Relaxed surfaces of CuAl3 (P4/mmm)

Miller indices refer to the conventional cell with roughly a = 2.8 Å, c = 7.4 Å. A slab's termination, or an adsorbate's site, needn't be the most stable one. Unless it was free, the lattice is the bulk crystal's, which may come from another functional.

A (102) slab (21 Al and 7 Cu atoms), relaxed in r2SCAN:
28
Lattice="2.774 0 0 0 9.4032 0 0 0 27.821" pbc="T T F"
Al 1.387 0.61 7.082
Al 0 3.143 7.224
Cu 0 7.84 7.205
Al 1.387 5.696 7.278
Al 1.387 8.322 9.313
Al 0 1.458 9.434
Cu 0 6.153 9.463
Al 1.387 4 9.558
Al 1.387 6.677 11.57
Cu 0 4.497 11.686
Al 0 9.189 11.662
Al 1.387 2.321 11.78
Al 1.387 5.04 13.806
Cu 0 2.856 13.911
Al 0 7.558 13.911
Al 1.387 0.673 14.015
Al 1.387 3.391 16.041
Cu 0 1.216 16.135
Al 0 5.926 16.159
Al 1.387 8.439 16.251
Al 1.387 1.712 18.263
Al 0 4.254 18.387
Cu 0 8.963 18.358
Al 1.387 6.793 18.508
Al 1.387 0.017 20.543
Al 0 2.57 20.597
Cu 0 7.276 20.616
Al 1.387 5.102 20.739

A (103) slab (42 Al and 14 Cu atoms), relaxed in r2SCAN:
56
Lattice="2.774 0 0 0 22.5297 0 0 0 27.2271" pbc="T T F"
Al 0 2.789 7.252
Al 1.387 5.16 7.819
Al 1.387 16.663 7.767
Cu 0 18.739 7.871
Cu 0 7.234 8.093
Al 1.387 20.794 8.242
Al 1.387 9.339 8.383
Al 0 0.617 8.869
Al 0 11.722 9.01
Al 1.387 14.115 9.462
Al 1.387 3.049 9.716
Cu 0 16.215 9.874
Al 1.387 18.489 10.035
Cu 0 5.154 10.06
Al 1.387 7.282 10.269
Al 0 20.967 10.698
Al 0 9.673 10.878
Al 1.387 0.911 11.391
Al 1.387 12.137 11.462
Cu 0 14.298 11.707
Cu 0 3.068 11.891
Al 1.387 16.474 12.014
Al 1.387 5.245 12.218
Al 0 18.908 12.527
Al 0 7.667 12.754
Al 1.387 21.372 13.173
Al 1.387 10.132 13.337
Cu 0 1.018 13.614
Cu 0 12.283 13.614
Al 1.387 14.434 13.89
Al 1.387 3.193 14.055
Al 0 16.899 14.473
Al 0 5.657 14.7
Al 1.387 19.32 15.009
Al 1.387 8.092 15.214
Cu 0 21.497 15.336
Cu 0 10.267 15.521
Al 1.387 1.125 15.836
Al 1.387 12.428 15.766
Al 0 14.893 16.349
Al 0 3.598 16.529
Al 1.387 17.283 16.958
Al 1.387 6.076 17.192
Cu 0 19.411 17.167
Cu 0 8.35 17.353
Al 1.387 21.517 17.511
Al 1.387 10.451 17.765
Al 0 12.844 18.217
Al 0 1.419 18.358
Al 1.387 15.226 18.844
Al 1.387 3.771 18.985
Cu 0 17.332 19.135
Cu 0 5.827 19.356
Al 1.387 19.405 19.408
Al 1.387 7.902 19.46
Al 0 21.776 19.976

A (101) slab (36 Al and 12 Cu atoms), relaxed in r2SCAN:
48
Lattice="2.774 0 0 0 16.1659 0 0 0 29.7734" pbc="T T F"
Al 0 3.364 7.15
Al 1.387 9.096 7.704
Al 1.387 1.005 7.756
Cu 0 7.096 8.45
Cu 0 15.185 8.475
Al 1.387 5.061 8.979
Al 1.387 13.194 9.078
Al 0 10.763 9.492
Al 0 2.563 9.745
Al 1.387 0.149 10.348
Al 1.387 8.253 10.262
Cu 0 6.166 10.967
Cu 0 14.281 11.07
Al 1.387 4.111 11.654
Al 1.387 12.216 11.663
Al 0 9.808 12.172
Al 0 1.67 12.369
Al 1.387 7.311 12.833
Al 1.387 15.401 12.95
Cu 0 5.244 13.502
Cu 0 13.323 13.585
Al 1.387 3.219 14.336
Al 1.387 11.261 14.259
Al 0 8.791 14.803
Al 0 0.711 14.971
Al 1.387 6.283 15.437
Al 1.387 14.406 15.514
Cu 0 12.345 16.188
Cu 0 4.257 16.272
Al 1.387 10.266 16.824
Al 1.387 2.191 16.94
Al 0 7.832 17.405
Al 0 15.86 17.602
Al 1.387 5.391 18.119
Al 1.387 13.452 18.111
Cu 0 11.387 18.703
Cu 0 3.336 18.806
Al 1.387 9.352 19.425
Al 1.387 1.248 19.511
Al 0 6.938 20.028
Al 0 14.904 20.281
Al 1.387 12.474 20.696
Al 1.387 4.44 20.794
Cu 0 2.406 21.323
Cu 0 10.482 21.298
Al 1.387 8.497 22.017
Al 1.387 0.406 22.069
Al 0 6.138 22.623

A (001) slab (6 Al and 2 Cu atoms), relaxed in r2SCAN with the first 3 atoms held:
8
Lattice="2.774 0 0 0 2.774 0 0 0 27.2204" pbc="T T F"
Al 0 0 12.558
Al 1.387 1.387 14.662
Cu 0 0 16.354
Al 1.387 1.387 7.032
Cu 0 0 8.772
Al 1.387 1.387 10.436
Al 1.387 1.387 18.053
Al 0 0 20.128
